Relaxed structures from a DFT study of a Si dangling bond (backed by three Si, a centre of the Pb family) near the interface of SiO2 on Si(110)

They can include metastable forms and reference structures, such as a clean host or a free molecule. Learned potentials proposed many of the starting structures, and made any amorphous part.

A reaction's end (H7O74Si152, net moment 1 μB), relaxed in r2SCAN:
233
Lattice="10.8886 0 0 0 11.5491 0 -0.1241 0.8352 31.0585" pbc="T T T"
Si 1.516 4.028 0.514
Si 7.985 2.186 0.625
Si 3.096 2.267 0.597
Si 2.865 5.989 0.657
Si 8.018 6.125 0.663
Si 1.424 7.847 0.667
Si 2.659 9.852 0.75
Si 1.328 0.233 0.779
Si 6.67 0.264 0.826
Si 6.752 4.173 0.838
Si 8.044 9.932 0.806
Si 6.688 8.03 0.881
Si 0.057 4.084 2.442
Si 9.49 2.212 2.469
Si 9.559 6.024 2.465
Si 10.775 0.259 2.607
Si 0.002 7.951 2.566
Si 5.348 0.21 2.732
Si 4.056 2.16 2.717
Si 5.417 4.084 2.741
Si 4.074 6.002 2.676
Si 3.976 9.851 2.707
Si 9.473 9.854 2.655
Si 5.367 7.966 2.782
Si 1.279 0.258 4.526
Si 8.156 2.179 4.462
Si 1.299 4.103 4.474
Si 2.659 6.02 4.544
Si 8.183 6.011 4.453
Si 1.305 7.945 4.537
Si 6.799 0.241 4.566
Si 2.64 2.178 4.562
Si 6.814 4.1 4.591
Si 6.798 7.922 4.616
Si 8.132 9.849 4.582
Si 2.63 9.881 4.598
Si 9.486 2.172 6.419
Si 10.843 4.098 6.419
Si 9.489 6.022 6.423
Si 5.414 0.253 6.473
Si 10.842 0.251 6.468
Si 4.043 2.176 6.462
Si 5.413 4.099 6.482
Si 4.037 6.014 6.463
Si 5.402 7.934 6.505
Si 10.847 7.942 6.468
Si 4.048 9.874 6.482
Si 9.493 9.869 6.49
Si 1.33 0.249 8.385
Si 6.764 0.251 8.397
Si 2.689 2.175 8.386
Si 8.124 2.177 8.354
Si 1.321 4.096 8.352
Si 6.763 4.1 8.402
Si 2.684 6.019 8.386
Si 8.122 6.026 8.355
Si 1.331 7.947 8.39
Si 6.76 7.947 8.423
Si 2.693 9.873 8.41
Si 8.122 9.872 8.402
Si 4.043 2.176 10.314
Si 9.49 2.174 10.278
Si -0.042 4.103 10.277
Si 5.405 4.102 10.323
Si 4.045 6.027 10.31
Si 9.489 6.03 10.276
Si -0.031 7.951 10.317
Si 4.045 9.874 10.343
Si 9.495 9.872 10.313
Si -0.036 11.798 10.308
Si 5.404 11.8 10.319
Si 5.407 7.952 10.351
Si 2.668 2.177 12.226
Si 8.128 2.174 12.203
Si 1.318 4.111 12.205
Si 6.774 4.105 12.236
Si 2.685 6.032 12.228
Si 8.133 6.033 12.204
Si 8.144 9.875 12.238
Si 1.317 11.795 12.241
Si 6.774 11.791 12.231
Si 1.322 7.956 12.258
Si 6.772 7.962 12.277
Si 2.686 9.879 12.272
Si 4.056 2.164 14.123
Si 9.507 2.174 14.106
Si -0.039 4.104 14.128
Si 5.398 4.094 14.15
Si 4.07 6.05 14.133
Si 9.488 6.04 14.123
Si 5.407 11.803 14.148
Si -0.034 7.958 14.194
Si 5.405 7.975 14.212
Si 4.026 9.885 14.223
Si 9.486 9.873 14.174
Si -0.036 11.797 14.17
Si 8.197 2.183 16.04
Si 1.444 4.09 15.961
Si 8.063 6.034 15.991
Si 2.701 6.05 16.028
Si 2.755 2.147 16.065
Si 6.77 4.078 16.057
Si 8.07 9.89 16.06
Si 1.309 11.831 16.112
Si 6.771 11.837 16.06
Si 1.287 7.952 16.162
Si 6.699 7.971 16.193
Si 2.658 9.882 16.176
Si 9.488 5.926 17.816
Si 9.618 2.317 17.947
Si 0.159 4.178 17.863
Si 4.102 2.164 18.01
Si 5.432 4.095 18.006
Si 4.015 5.975 17.965
Si 10.671 7.948 18.016
Si 9.409 9.949 17.965
Si 5.447 11.784 18.003
Si -0.058 11.809 18.053
Si 5.278 7.923 18.156
Si 3.985 9.956 18.156
O 8.572 5.508 19.133
H 3.196 2.171 19.199
O 8.583 2.757 19.161
O 0.988 4.324 19.299
O 3.071 5.949 19.313
O 6.422 11.705 19.331
O 6.347 4.119 19.386
O 8.524 10.08 19.359
O 0.854 11.594 19.412
O 3.122 10.258 19.542
O 6.081 7.66 19.594
Si 7.929 4.136 19.717
Si 1.891 5.321 20.21
Si 0.272 7.909 20.304
Si 7.424 10.845 20.258
Si 1.767 10.642 20.359
O 1.019 6.547 20.802
O 1.052 9.254 20.771
H 9.833 7.936 20.948
Si 6.098 8.183 21.118
O 6.648 9.704 21.105
O 8.223 4.144 21.28
O 8.087 11.888 21.301
O 2.51 4.495 21.44
O 1.991 11.446 21.732
O 4.616 8.223 21.788
O 6.969 7.205 22.094
O 3.135 2.093 22.37
O 4.967 3.995 22.369
Si 3.372 3.688 22.513
Si 8.716 4.603 22.727
Si 7.71 0.839 22.793
O 6.615 2.018 22.796
O 9.18 6.162 22.8
Si 2.111 0.974 22.928
O 9.977 3.719 23.184
Si 8.098 7.279 23.272
O 0.727 1.69 23.366
Si 6.087 3.414 23.402
Si 4.444 8.343 23.395
O 8.414 8.875 23.43
O 9.046 1.282 23.561
O 7.381 4.366 23.64
O 7.023 11.174 23.575
O 3.198 9.279 23.774
Si 10.24 2.3 23.921
O 2.927 4.062 24.036
O 4.127 6.867 24.005
O 5.817 8.936 24.037
Si 7.232 9.718 24.194
O 2.689 11.781 24.253
O 0.788 10.087 24.644
H 0.355 9.232 24.677
O 5.318 3.255 24.834
O 7.836 6.872 24.84
Si 2.389 10.271 24.766
Si 3.869 3.794 25.337
O 10.204 2.574 25.524
Si 3.618 6.696 25.536
O 2.018 6.98 25.643
O 7.608 9.927 25.753
O 10.309 7.23 25.901
O 9.144 4.931 26.094
O 3.993 5.227 26.094
Si 8.841 6.522 26.066
H 6.697 0.719 26.269
O 3.178 2.703 26.292
O 2.888 10.023 26.297
O 4.391 7.831 26.38
Si 9.542 3.479 26.689
Si 0.819 7.097 26.718
Si 6.791 10.901 26.777
O 5.328 10.279 26.968
Si 4.101 9.269 27.056
O 8.227 2.82 27.366
O 8.168 7.085 27.42
O 1.401 1.353 27.744
O 0.86 5.844 27.711
O 1.044 8.377 27.665
Si 2.663 2.354 27.774
O 10.548 3.611 27.952
O 7.489 10.888 28.233
O 9.868 12.046 28.394
O 2.215 3.728 28.519
O 9.692 9.439 28.485
O 3.828 1.643 28.63
Si 0.808 4.521 28.607
O 3.901 8.889 28.636
O 6.033 2.951 28.709
Si 7.576 3.383 28.74
O 7.599 4.984 28.735
Si 7.481 6.577 28.787
O 5.926 7.066 28.831
Si 0.357 9.195 28.864
Si 8.935 10.812 28.898
Si 0.525 12.15 28.867
O 1.096 10.633 29.001
Si 4.934 2.242 29.639
Si 4.786 7.91 29.618
H 3.553 10.344 29.788
O 8.35 2.879 30.087
O 8.305 7.083 30.099
O 0.514 4.866 30.16
O 0.549 1.312 30.33
O 0.473 8.465 30.3
O 3.74 6.939 30.384
O 5.657 1.082 30.49
O 8.851 10.843 30.506
O 3.53 10.954 30.537
O 4.266 3.352 30.628
O 5.534 8.891 30.648
H 5.73 5.149 30.73
H 2.703 1.745 31.008

A reaction's end (H7O74Si152, net moment 1 μB), relaxed in r2SCAN:
233
Lattice="10.8886 0 0 0 11.5491 0 -0.1241 0.8352 31.0585" pbc="T T T"
Si 1.503 4.093 0.54
Si 7.934 2.191 0.638
Si 7.934 6.104 0.628
Si 1.45 0.364 0.666
Si 2.863 6.022 0.701
Si 1.395 7.85 0.716
Si 6.649 0.244 0.844
Si 2.905 2.208 0.787
Si 6.652 4.15 0.841
Si 6.662 8.068 0.843
Si 8.065 9.944 0.805
Si 2.566 9.874 0.9
Si 0.008 4.133 2.439
Si 10.856 0.313 2.525
Si 9.478 2.227 2.458
Si 9.47 6.049 2.46
Si 10.846 7.953 2.582
Si 9.514 9.909 2.629
Si 4.056 6.04 2.714
Si 4.011 9.897 2.739
Si 5.354 0.274 2.764
Si 4.043 2.22 2.805
Si 5.398 4.126 2.79
Si 5.376 7.988 2.771
Si 1.282 0.298 4.513
Si 8.164 2.212 4.47
Si 1.273 4.14 4.477
Si 8.161 6.047 4.474
Si 1.284 7.969 4.538
Si 6.812 0.283 4.588
Si 2.62 2.22 4.628
Si 6.818 4.131 4.617
Si 2.636 6.051 4.572
Si 6.814 7.98 4.603
Si 2.611 9.907 4.597
Si 8.162 9.906 4.563
Si 9.489 2.212 6.427
Si 10.841 4.139 6.43
Si 9.484 6.063 6.433
Si 5.414 0.291 6.487
Si 10.846 0.287 6.463
Si 4.043 2.219 6.501
Si 5.417 4.137 6.503
Si 4.044 6.059 6.469
Si 5.41 7.982 6.497
Si 10.845 7.977 6.482
Si 4.045 9.917 6.482
Si 9.496 9.911 6.494
Si 1.337 0.288 8.38
Si 6.768 0.291 8.405
Si 2.686 2.214 8.413
Si 8.124 2.212 8.358
Si 1.333 4.143 8.354
Si 6.774 4.142 8.413
Si 2.692 6.062 8.392
Si 8.121 6.068 8.361
Si 1.34 7.989 8.396
Si 6.766 7.992 8.42
Si 2.694 9.912 8.414
Si 8.122 9.913 8.405
Si -0.028 0.287 10.304
Si 5.411 0.289 10.326
Si 4.05 2.216 10.329
Si 9.5 2.214 10.273
Si -0.034 4.144 10.277
Si 5.413 4.139 10.332
Si 4.056 6.067 10.314
Si 9.497 6.073 10.278
Si -0.021 7.991 10.319
Si 5.416 7.992 10.349
Si 4.053 9.912 10.34
Si 9.503 9.911 10.308
Si 2.676 2.216 12.236
Si 8.139 2.211 12.197
Si 6.786 4.143 12.239
Si 1.329 4.15 12.202
Si 2.694 6.069 12.229
Si 8.142 6.07 12.205
Si 8.154 9.912 12.233
Si 1.329 11.835 12.235
Si 6.788 11.829 12.232
Si 1.334 7.994 12.255
Si 6.784 8.001 12.271
Si 2.694 9.916 12.27
Si 4.07 2.199 14.128
Si 9.52 2.208 14.097
Si -0.027 4.14 14.124
Si 4.083 6.084 14.131
Si 9.5 6.076 14.121
Si 5.419 11.838 14.148
Si 5.411 4.129 14.153
Si -0.021 7.992 14.192
Si 5.415 8.011 14.205
Si 4.038 9.921 14.221
Si 9.5 9.908 14.168
Si -0.022 11.832 14.166
Si 8.209 2.213 16.028
Si 1.459 4.12 15.955
Si 2.718 6.078 16.029
Si 8.074 6.066 15.988
Si 2.771 2.178 16.071
Si 6.785 4.109 16.059
Si 8.08 9.92 16.051
Si 1.325 11.861 16.108
Si 6.783 11.868 16.061
Si 1.305 7.981 16.156
Si 6.708 8.004 16.185
Si 2.673 9.911 16.177
Si 9.501 5.949 17.808
Si 9.632 2.338 17.927
Si 0.171 4.201 17.853
Si 4.12 2.193 18.017
Si 5.456 4.121 18.015
Si 4.03 5.995 17.966
Si 10.686 7.97 18.004
Si 9.422 9.968 17.951
Si -0.048 11.83 18.042
Si 5.458 11.807 18.006
Si 5.289 7.948 18.147
Si 3.992 9.983 18.162
O 8.589 2.769 19.14
O 8.595 5.527 19.134
H 3.217 2.201 19.208
O 0.995 4.346 19.295
O 3.094 5.957 19.323
O 8.535 10.083 19.347
O 6.429 11.712 19.34
O 6.369 4.147 19.403
O 0.855 11.617 19.41
O 6.11 7.672 19.578
O 3.128 10.287 19.553
Si 7.956 4.151 19.708
Si 1.9 5.338 20.205
Si 7.438 10.845 20.249
Si 0.28 7.925 20.289
Si 1.763 10.663 20.355
O 1.033 6.568 20.798
O 1.052 9.272 20.77
H 9.844 7.944 20.94
Si 6.121 8.182 21.102
O 6.672 9.703 21.109
O 8.295 4.135 21.267
O 8.111 11.879 21.297
O 2.5 4.508 21.448
O 1.957 11.46 21.743
O 4.634 8.216 21.766
O 6.982 7.202 22.091
O 4.963 3.986 22.347
O 3.115 2.098 22.375
Si 3.367 3.69 22.505
Si 8.743 4.605 22.721
Si 7.719 0.836 22.779
O 6.629 2.02 22.767
O 9.201 6.167 22.806
Si 2.097 0.978 22.941
O 9.984 3.726 23.241
Si 8.106 7.273 23.271
O 0.729 1.694 23.435
Si 6.1 3.418 23.365
Si 4.45 8.332 23.367
O 8.416 8.868 23.441
O 9.048 1.278 23.559
O 7.383 4.38 23.601
O 7.026 11.178 23.572
O 3.193 9.257 23.741
Si 10.226 2.295 23.961
O 2.947 4.061 24.039
O 4.137 6.854 23.981
O 5.809 8.939 24.027
Si 7.226 9.718 24.182
O 2.698 11.767 24.249
H 0.395 9.192 24.494
O 0.793 10.051 24.646
Si 2.394 10.251 24.736
O 5.356 3.261 24.81
O 7.835 6.854 24.838
Si 3.909 3.787 25.321
Si 3.631 6.678 25.51
O 10.134 2.537 25.572
O 2.032 6.968 25.625
O 7.59 9.918 25.748
O 10.309 7.158 25.904
O 9.082 4.89 26.136
O 4.016 5.217 26.087
Si 8.825 6.485 26.069
O 3.267 2.671 26.282
O 2.903 10.001 26.267
H 6.654 12.248 26.281
O 4.416 7.809 26.354
Si 9.475 3.44 26.74
Si 0.828 7.029 26.7
Si 6.784 10.882 26.783
Si 4.1 9.236 27.031
O 5.335 10.241 27.03
O 8.142 2.8 27.417
O 8.157 7.064 27.424
O 1.411 1.282 27.58
O 0.907 5.743 27.648
Si 2.677 2.276 27.716
O 1.038 8.291 27.68
O 10.499 3.573 27.993
O 7.512 10.88 28.227
O 9.906 12.01 28.352
O 2.198 3.617 28.491
O 9.72 9.431 28.499
O 3.78 1.483 28.604
Si 0.816 4.455 28.597
O 3.832 8.845 28.599
O 7.411 4.97 28.702
Si 7.467 3.37 28.779
Si 7.458 6.564 28.784
Si 0.574 12.116 28.755
O 5.932 2.888 28.859
O 5.942 7.158 28.886
Si 0.384 9.159 28.853
O 1.18 10.595 28.929
Si 8.956 10.806 28.893
Si 4.745 7.945 29.616
Si 4.824 2.075 29.694
H 2.984 10.551 29.658
O 8.313 2.928 30.1
O 0.57 4.868 30.139
O 8.324 7.004 30.089
O 0.707 1.31 30.183
O 0.499 8.496 30.314
O 3.758 6.972 30.435
O 5.578 0.913 30.529
H 4.345 10.256 30.502
O 3.477 10.772 30.477
O 8.867 10.883 30.496
O 5.411 9.063 30.622
O 3.99 3.013 30.709
H 5.566 5.018 30.769

A reaction's end (H7O74Si152, net moment 1 μB), relaxed in r2SCAN:
233
Lattice="10.8886 0 0 0 11.5491 0 -0.1241 0.8352 31.0585" pbc="T T T"
Si 1.521 4.092 0.527
Si 1.433 0.346 0.633
Si 7.962 2.183 0.635
Si 7.971 6.111 0.625
Si 1.423 7.884 0.637
Si 2.865 6.034 0.675
Si 2.635 9.903 0.662
Si 6.652 0.258 0.848
Si 2.895 2.189 0.769
Si 6.696 4.151 0.831
Si 6.673 8.042 0.849
Si 8.054 9.946 0.806
H 4.925 9.898 1.251
Si 0.035 4.133 2.433
Si 9.519 6.057 2.449
Si 10.867 0.316 2.511
Si 9.503 2.231 2.455
Si 0.005 7.966 2.54
Si 4.056 9.895 2.587
Si 9.537 9.908 2.613
Si 4.064 6.037 2.698
Si 5.359 0.31 2.778
Si 4.048 2.24 2.787
Si 5.416 4.134 2.765
Si 5.399 7.96 2.794
Si 1.304 0.294 4.491
Si 8.187 2.218 4.462
Si 1.286 4.142 4.475
Si 8.2 6.047 4.46
Si 1.311 7.973 4.517
Si 8.18 9.906 4.55
Si 6.829 0.291 4.584
Si 2.637 2.225 4.616
Si 6.833 4.136 4.597
Si 2.66 6.05 4.561
Si 6.84 7.969 4.612
Si 2.644 9.907 4.564
Si -0.021 0.28 6.445
Si 9.511 2.206 6.419
Si 10.856 4.137 6.428
Si 9.507 6.062 6.428
Si 5.43 0.288 6.477
Si 4.06 2.213 6.49
Si 5.433 4.134 6.488
Si 4.061 6.054 6.462
Si -0.022 7.982 6.461
Si 5.429 7.977 6.494
Si 4.064 9.909 6.454
Si 9.512 9.907 6.48
Si 8.142 2.206 8.349
Si 1.349 0.282 8.371
Si 6.778 0.283 8.401
Si 2.706 2.21 8.405
Si 1.343 4.133 8.354
Si 6.783 4.133 8.405
Si 2.708 6.057 8.385
Si 8.137 6.063 8.355
Si 1.35 7.982 8.382
Si 6.775 7.985 8.421
Si 2.713 9.907 8.392
Si 8.139 9.907 8.394
Si -0.019 0.28 10.296
Si 5.419 0.281 10.322
Si 4.06 2.208 10.327
Si 9.507 2.205 10.271
Si -0.026 4.136 10.274
Si 5.422 4.133 10.325
Si 4.064 6.059 10.311
Si 9.505 6.064 10.274
Si -0.013 7.983 10.31
Si 5.423 7.986 10.349
Si 4.06 9.906 10.333
Si 9.512 9.904 10.305
Si 2.682 2.207 12.233
Si 8.144 2.202 12.195
Si 1.332 4.141 12.202
Si 6.79 4.134 12.237
Si 2.7 6.062 12.225
Si 8.148 6.064 12.203
Si 8.161 9.905 12.232
Si 1.332 11.824 12.233
Si 6.79 11.819 12.231
Si 1.337 7.985 12.253
Si 6.788 7.993 12.274
Si 2.7 9.908 12.265
Si 4.07 2.19 14.127
Si 9.521 2.2 14.098
Si -0.026 4.131 14.122
Si 4.084 6.077 14.13
Si 9.501 6.068 14.122
Si 5.42 11.829 14.145
Si 5.412 4.121 14.151
Si -0.019 7.984 14.19
Si 5.417 8.003 14.206
Si 4.037 9.912 14.219
Si 9.501 9.899 14.168
Si -0.021 11.824 14.164
Si 8.207 2.207 16.027
Si 1.459 4.113 15.951
Si 2.716 6.073 16.024
Si 8.07 6.061 15.986
Si 2.771 2.171 16.069
Si 6.782 4.103 16.059
Si 8.08 9.913 16.052
Si 1.323 11.855 16.108
Si 6.782 11.861 16.057
Si 1.302 7.975 16.157
Si 6.705 7.998 16.188
Si 2.672 9.906 16.175
Si 0.165 4.198 17.844
Si 9.497 5.947 17.806
Si 9.629 2.333 17.928
Si 4.118 2.188 18.016
Si 5.452 4.119 18.016
Si 4.026 5.994 17.963
Si 10.683 7.966 18.008
Si 9.419 9.964 17.956
Si -0.05 11.826 18.045
Si 5.458 11.805 18.003
Si 5.285 7.946 18.154
Si 3.991 9.982 18.163
O 8.586 2.77 19.135
O 8.59 5.524 19.127
H 3.212 2.194 19.204
O 0.989 4.343 19.281
O 3.076 5.965 19.306
O 8.53 10.085 19.347
O 6.434 11.717 19.328
O 6.367 4.145 19.397
O 0.856 11.612 19.406
O 3.129 10.294 19.548
O 6.096 7.669 19.583
Si 7.953 4.15 19.712
Si 1.892 5.334 20.197
Si 0.277 7.924 20.298
Si 7.433 10.847 20.251
Si 1.765 10.665 20.36
O 1.023 6.56 20.793
O 1.061 9.267 20.76
H 9.839 7.951 20.941
Si 6.102 8.187 21.11
O 6.655 9.708 21.096
O 8.292 4.136 21.267
O 8.102 11.883 21.295
O 2.501 4.492 21.419
O 1.957 11.466 21.74
O 4.612 8.226 21.762
O 6.968 7.208 22.089
O 4.958 3.983 22.331
O 3.113 2.096 22.383
Si 3.362 3.69 22.497
Si 8.73 4.607 22.728
Si 7.709 0.837 22.782
O 6.617 2.019 22.766
O 9.181 6.17 22.802
Si 2.091 0.978 22.95
O 9.973 3.729 23.242
Si 8.086 7.275 23.278
O 0.718 1.699 23.421
Si 6.082 3.415 23.365
Si 4.424 8.34 23.369
O 8.397 8.869 23.455
O 9.04 1.282 23.555
O 7.367 4.377 23.598
O 7.017 11.176 23.565
O 3.173 9.27 23.743
Si 10.219 2.296 23.962
O 2.931 4.092 24.014
O 4.109 6.859 23.967
O 5.793 8.942 24.011
Si 7.204 9.721 24.193
O 2.679 11.764 24.257
H 0.339 9.215 24.648
O 0.767 10.073 24.62
O 5.322 3.264 24.8
O 7.811 6.843 24.837
Si 2.368 10.25 24.754
Si 3.876 3.806 25.308
Si 3.617 6.697 25.507
O 10.133 2.533 25.57
O 2.019 6.98 25.633
O 7.546 9.93 25.76
O 10.297 7.141 25.869
O 9.068 4.878 26.12
O 4.003 5.232 26.075
Si 8.814 6.475 26.06
O 3.191 2.698 26.242
H 6.6 0.711 26.251
O 4.411 7.839 26.318
O 2.858 9.983 26.282
Si 9.47 3.436 26.738
Si 0.804 7.035 26.697
Si 6.73 10.904 26.784
O 5.284 10.266 27.035
Si 4.066 9.237 27.058
O 8.139 2.792 27.415
O 8.166 7.063 27.416
O 1.403 1.289 27.599
Si 2.666 2.287 27.702
O 0.887 5.755 27.654
O 0.96 8.309 27.662
O 10.491 3.582 27.99
O 7.462 10.933 28.224
O 9.856 12.05 28.34
O 3.839 1.547 28.527
O 2.192 3.629 28.49
O 9.631 9.436 28.501
Si 0.809 4.461 28.595
O 3.837 8.773 28.598
O 7.512 4.97 28.729
Si 7.496 3.37 28.789
Si 7.477 6.565 28.782
Si 0.305 9.171 28.844
Si 0.533 12.127 28.756
O 5.947 2.956 28.886
O 5.943 7.095 28.87
O 1.049 10.603 28.926
Si 8.912 10.84 28.878
Si 4.764 7.916 29.615
Si 4.837 2.089 29.669
O 8.341 2.901 30.105
O 0.567 4.871 30.143
O 8.335 7.034 30.086
O 0.648 1.355 30.177
O 0.443 8.471 30.295
H 4.269 10.558 30.299
O 3.789 6.925 30.444
O 3.399 10.97 30.36
O 5.64 0.955 30.502
O 8.825 10.917 30.487
O 5.48 8.979 30.621
O 3.985 2.991 30.706
H 5.609 5.018 30.761

A reaction's end (H7O74Si152, net moment 1 μB), relaxed in r2SCAN:
233
Lattice="10.8886 0 0 0 11.5491 0 -0.1241 0.8352 31.0585" pbc="T T T"
Si 1.491 4.077 0.541
Si 1.458 0.339 0.646
Si 7.925 2.143 0.627
Si 7.968 6.055 0.649
Si 2.857 6.005 0.677
Si 1.399 7.84 0.666
Si 2.894 2.201 0.788
Si 6.665 4.116 0.842
Si 2.603 9.854 0.812
Si 8.058 9.904 0.803
Si 6.624 0.197 0.852
Si 6.696 8 0.875
Si 0.012 4.093 2.445
Si 10.869 0.287 2.519
Si 9.47 2.186 2.453
Si 9.509 6.019 2.46
Si 10.869 7.941 2.562
Si 9.519 9.891 2.623
Si 4.054 6.017 2.695
Si 3.989 9.858 2.714
Si 5.335 0.238 2.772
Si 4.04 2.195 2.802
Si 5.397 4.1 2.781
Si 5.375 7.964 2.777
Si 1.285 0.274 4.512
Si 8.162 2.185 4.466
Si 1.28 4.11 4.477
Si 8.172 6.029 4.464
Si 1.289 7.947 4.531
Si 6.811 0.256 4.584
Si 2.626 2.192 4.63
Si 6.823 4.113 4.606
Si 2.64 6.026 4.56
Si 6.816 7.957 4.605
Si 2.614 9.883 4.591
Si 8.166 9.882 4.561
Si 9.491 2.193 6.423
Si 10.845 4.118 6.428
Si 9.488 6.044 6.427
Si 5.419 0.271 6.486
Si 10.848 0.268 6.461
Si 4.053 2.202 6.499
Si 5.425 4.122 6.496
Si 4.049 6.043 6.459
Si 5.418 7.964 6.498
Si 10.849 7.958 6.474
Si 4.05 9.898 6.475
Si 9.5 9.892 6.491
Si 1.337 4.129 8.35
Si 1.343 0.276 8.376
Si 6.776 0.277 8.402
Si 2.693 2.202 8.41
Si 8.129 2.199 8.355
Si 6.778 4.128 8.408
Si 2.698 6.048 8.385
Si 8.126 6.053 8.358
Si 1.345 7.975 8.388
Si 6.772 7.979 8.421
Si 2.699 9.898 8.407
Si 8.128 9.898 8.403
Si -0.021 0.278 10.301
Si 5.417 0.279 10.322
Si 4.056 2.206 10.326
Si 9.506 2.204 10.27
Si -0.028 4.134 10.274
Si 5.418 4.13 10.327
Si 4.061 6.058 10.308
Si 9.503 6.063 10.274
Si -0.015 7.98 10.314
Si 5.421 7.982 10.349
Si 4.059 9.903 10.335
Si 9.511 9.902 10.306
Si 2.682 2.208 12.233
Si 8.144 2.204 12.194
Si 1.335 4.144 12.199
Si 6.792 4.136 12.234
Si 2.7 6.062 12.224
Si 8.147 6.064 12.201
Si 8.16 9.905 12.231
Si 1.335 11.828 12.233
Si 6.793 11.822 12.228
Si 1.34 7.987 12.25
Si 6.789 7.995 12.271
Si 2.7 9.909 12.266
Si 4.075 2.195 14.125
Si 9.525 2.204 14.095
Si -0.023 4.135 14.12
Si 5.417 4.125 14.149
Si 4.089 6.08 14.128
Si 9.504 6.071 14.118
Si 5.424 11.833 14.145
Si -0.017 7.987 14.188
Si 5.422 8.007 14.207
Si 4.043 9.917 14.217
Si 9.504 9.903 14.166
Si -0.018 11.827 14.164
Si 8.213 2.209 16.027
Si 1.462 4.117 15.951
Si 2.72 6.075 16.024
Si 8.079 6.064 15.987
Si 2.774 2.174 16.067
Si 6.79 4.106 16.055
Si 8.086 9.917 16.052
Si 1.327 11.858 16.109
Si 6.788 11.864 16.058
Si 1.307 7.978 16.153
Si 6.713 8.001 16.19
Si 2.675 9.909 16.171
Si 0.174 4.199 17.849
Si 9.505 5.947 17.808
Si 9.636 2.335 17.928
Si 4.123 2.191 18.012
Si 5.459 4.119 18.009
Si 4.032 5.992 17.961
Si 10.689 7.969 18.004
Si 9.423 9.966 17.956
Si -0.045 11.828 18.047
Si 5.459 11.805 18
Si 5.286 7.946 18.151
Si 3.993 9.981 18.156
O 8.595 2.769 19.142
O 8.598 5.526 19.135
H 3.221 2.2 19.205
O 0.997 4.342 19.291
O 3.096 5.954 19.319
O 8.529 10.079 19.35
O 6.426 11.709 19.337
O 6.371 4.146 19.397
O 0.859 11.616 19.416
O 3.132 10.284 19.549
O 6.08 7.669 19.596
Si 7.957 4.15 19.707
Si 1.902 5.335 20.201
Si 7.431 10.841 20.249
Si 0.284 7.924 20.29
Si 1.77 10.66 20.356
O 1.036 6.565 20.795
O 1.06 9.269 20.771
H 9.848 7.945 20.942
Si 6.102 8.187 21.117
O 6.661 9.704 21.113
O 8.284 4.135 21.269
O 8.099 11.878 21.297
O 2.501 4.502 21.442
O 1.973 11.453 21.746
O 4.623 8.228 21.802
O 6.966 7.205 22.102
O 3.12 2.097 22.386
O 4.961 3.988 22.352
Si 3.365 3.691 22.506
Si 8.736 4.601 22.723
Si 7.71 0.833 22.78
O 6.614 2.012 22.777
O 9.188 6.164 22.81
Si 2.1 0.974 22.943
O 9.982 3.725 23.236
Si 8.092 7.268 23.278
O 0.724 1.688 23.418
Si 6.092 3.414 23.373
Si 4.448 8.341 23.404
O 8.412 8.861 23.459
O 9.041 1.281 23.552
O 7.382 4.368 23.607
O 7.028 11.173 23.578
O 3.189 9.26 23.79
Si 10.225 2.291 23.95
O 2.94 4.073 24.036
O 4.145 6.867 24.029
O 5.808 8.944 24.064
Si 7.229 9.719 24.201
O 2.688 11.772 24.263
H 0.378 9.203 24.526
O 0.78 10.062 24.664
O 5.342 3.265 24.817
O 7.811 6.84 24.841
Si 2.38 10.263 24.767
Si 3.892 3.79 25.322
Si 3.605 6.677 25.545
O 10.142 2.526 25.562
O 2.003 6.946 25.625
O 7.595 9.932 25.765
O 10.285 7.143 25.897
O 9.069 4.869 26.123
O 3.996 5.212 26.106
Si 8.806 6.464 26.065
H 6.63 0.707 26.272
O 3.238 2.668 26.27
O 2.875 10.025 26.307
O 4.344 7.806 26.434
Si 9.473 3.423 26.728
Si 0.8 7.02 26.7
Si 6.769 10.895 26.785
O 5.321 10.244 27.016
Si 4.072 9.26 27.069
O 8.146 2.772 27.409
O 8.145 7.032 27.425
O 1.396 1.269 27.585
Si 2.649 2.275 27.706
O 0.874 5.745 27.663
O 1.008 8.29 27.669
O 10.486 3.563 27.988
O 7.477 10.908 28.239
O 9.878 12.014 28.351
O 2.18 3.618 28.483
O 9.667 9.417 28.483
O 3.778 1.512 28.592
Si 0.795 4.449 28.601
O 7.43 4.932 28.713
O 3.864 8.914 28.674
Si 7.507 3.336 28.787
Si 7.436 6.53 28.778
O 5.901 7.082 28.824
Si 0.334 9.151 28.841
Si 0.552 12.098 28.756
O 5.979 2.833 28.902
O 1.111 10.578 28.926
Si 8.931 10.805 28.888
Si 4.777 7.905 29.634
Si 4.8 2.104 29.691
H 3.548 10.116 29.708
O 8.352 2.889 30.105
O 0.548 4.845 30.146
O 8.283 6.992 30.087
O 0.688 1.309 30.178
O 0.453 8.467 30.297
O 3.738 6.94 30.4
O 3.527 10.793 30.444
O 8.851 10.869 30.493
H 4.403 11.309 30.501
O 5.447 0.857 30.552
O 5.523 8.923 30.637
O 3.99 3.047 30.708
H 5.59 5.022 30.761
